Relaxed surfaces of YSc2ZrTiN5 (R3m)

Miller indices refer to the conventional cell with roughly a = 3.2 Å, c = 39.4 Å. A slab's termination, or an adsorbate's site, needn't be the most stable one. Unless it was free, the lattice is the bulk crystal's, which may come from another functional.

A (1 0 -1 10) slab (25 N, 10 Sc, 5 Ti, 5 Y and 5 Zr atoms), relaxed in r2SCAN with the first 10 atoms held:
50
Lattice="3.1989 0 0 0 16.0689 0 0 0 24.5911" pbc="T T F"
Sc 0 0.204 12.224
N 1.599 1.794 12.236
N 1.599 8.293 12.186
Zr 0 9.873 12.205
N 1.599 11.48 12.205
Sc 0 13.116 12.184
N 1.599 14.673 12.219
Ti 0 3.299 12.308
Y 0 6.505 12.313
N 1.599 4.765 12.407
N 1.599 5.102 7.602
Y 0 3.251 7.68
Zr 0 6.661 7.727
N 1.599 8.262 7.679
N 1.599 11.515 7.736
Sc 0 9.978 7.75
Sc 0 13.139 7.824
N 1.599 14.753 7.846
N 1.599 1.561 7.854
Ti 0 0.149 8.054
N 0 6.677 9.826
N 0 9.901 9.903
N 0 0.213 9.995
N 0 3.183 10.027
Y 1.599 4.882 10.033
Zr 1.599 8.301 9.963
Sc 1.599 11.509 9.967
N 0 13.096 9.962
Sc 1.599 14.661 10.04
Ti 1.599 1.763 10.092
Sc 1.599 1.784 14.445
Sc 1.599 14.711 14.433
N 0 0.186 14.505
N 0 3.369 14.487
Ti 1.599 4.84 14.488
Y 1.599 8.162 14.538
Zr 1.599 11.44 14.475
N 0 6.369 14.646
N 0 9.882 14.589
N 0 13.086 14.557
Sc 0 0.248 16.645
Sc 0 3.348 16.629
Ti 0 6.398 16.574
N 1.599 1.772 16.688
N 1.599 4.95 16.653
Zr 0 13.116 16.671
N 1.599 14.651 16.738
N 1.599 11.533 16.826
N 1.599 7.906 16.859
Y 0 9.716 16.931

A (10-17) slab (50 N, 20 Sc, 10 Ti, 10 Y and 10 Zr atoms), relaxed in r2SCAN with the first 38 atoms held:
100
Lattice="6.3977 0 0 -1.5994 14.6534 0 0 0 27.7309" pbc="T T F"
Sc 1.599 10.873 11.56
Sc 4.798 10.873 11.56
N 0 12.442 11.817
N 3.199 12.442 11.817
Ti 1.599 13.918 12.121
Ti 4.798 13.918 12.121
N 1.599 0.697 12.446
N 4.798 0.697 12.446
Y 0 2.431 12.622
Y 3.199 2.431 12.622
N 1.599 4.217 12.774
N 4.798 4.217 12.774
Zr 0 5.775 13.037
Zr 3.199 5.775 13.037
N 1.599 7.363 13.285
N 4.798 7.363 13.285
Sc 0 8.982 13.518
Sc 3.199 8.982 13.518
N 1.599 10.515 13.794
N 4.798 10.515 13.794
Sc 0 12.095 14.046
Sc 3.199 12.095 14.046
N 1.599 13.664 14.304
N 4.798 13.664 14.304
Ti 1.599 0.486 14.607
Ti 4.798 0.486 14.607
N 0 1.919 14.932
N 3.199 1.919 14.932
Y 1.599 3.653 15.109
Y 4.798 3.653 15.109
N 0 5.439 15.26
N 3.199 5.439 15.26
Zr 1.599 6.997 15.523
Zr 4.798 6.997 15.523
N 0 8.585 15.771
N 3.199 8.585 15.771
Sc 1.599 10.204 16.004
Sc 4.798 10.204 16.004
Y 0.001 0.382 7.354
N 1.49 1.909 7.729
N 4.909 1.911 7.727
Zr 3.197 3.285 8.073
Zr 0.002 3.442 8.141
N 1.627 4.941 8.302
N 4.773 4.942 8.314
Sc 3.197 6.555 8.635
Sc 0.002 6.602 8.652
N 1.596 8.106 8.861
N 4.802 8.109 8.86
Sc -0.012 9.675 9.174
Sc 3.21 9.664 9.171
N 1.6 11.3 9.431
N 4.795 11.255 9.419
N 4.8 14.144 9.634
Ti 0.042 12.686 9.847
Ti 3.158 12.68 9.844
Y 1.622 1.149 10.017
Y 4.776 1.146 10.016
N 1.599 14.075 9.996
N -0.002 2.997 10.223
N 3.201 2.965 10.172
Zr 1.608 4.57 10.557
Zr 4.791 4.571 10.558
N -0.002 6.167 10.775
N 3.2 6.161 10.767
Sc 1.6 7.755 11.063
Sc 4.797 7.751 11.059
N 0 9.316 11.288
N 3.198 9.312 11.287
N -0.002 11.719 16.284
N 3.2 11.721 16.284
Sc 1.599 13.296 16.478
Sc 4.798 13.291 16.476
N 1.6 0.194 16.746
N 4.797 0.202 16.754
Ti -0.012 1.65 17.005
Ti 3.21 1.65 17.009
N 1.602 3.145 17.368
N 4.799 3.166 17.408
Y -0.03 4.996 17.675
Y 3.229 4.995 17.681
N 4.798 6.783 17.748
Zr -0.008 8.307 17.963
Zr 3.206 8.31 17.965
N 1.599 6.676 18.102
N 1.6 9.823 18.213
N 4.797 9.799 18.241
Sc 0.003 11.431 18.414
Sc 3.194 11.437 18.416
N 1.596 12.92 18.689
N 4.8 12.923 18.683
Sc -0.002 14.447 18.862
Sc 3.197 14.473 18.875
N 3.21 1.348 19.109
N -0.015 1.352 19.123
Ti 1.6 2.739 19.248
Ti 4.813 2.823 19.314
N 0.114 4.082 19.802
N 3.064 4.082 19.808
Y 1.591 5.536 20.393
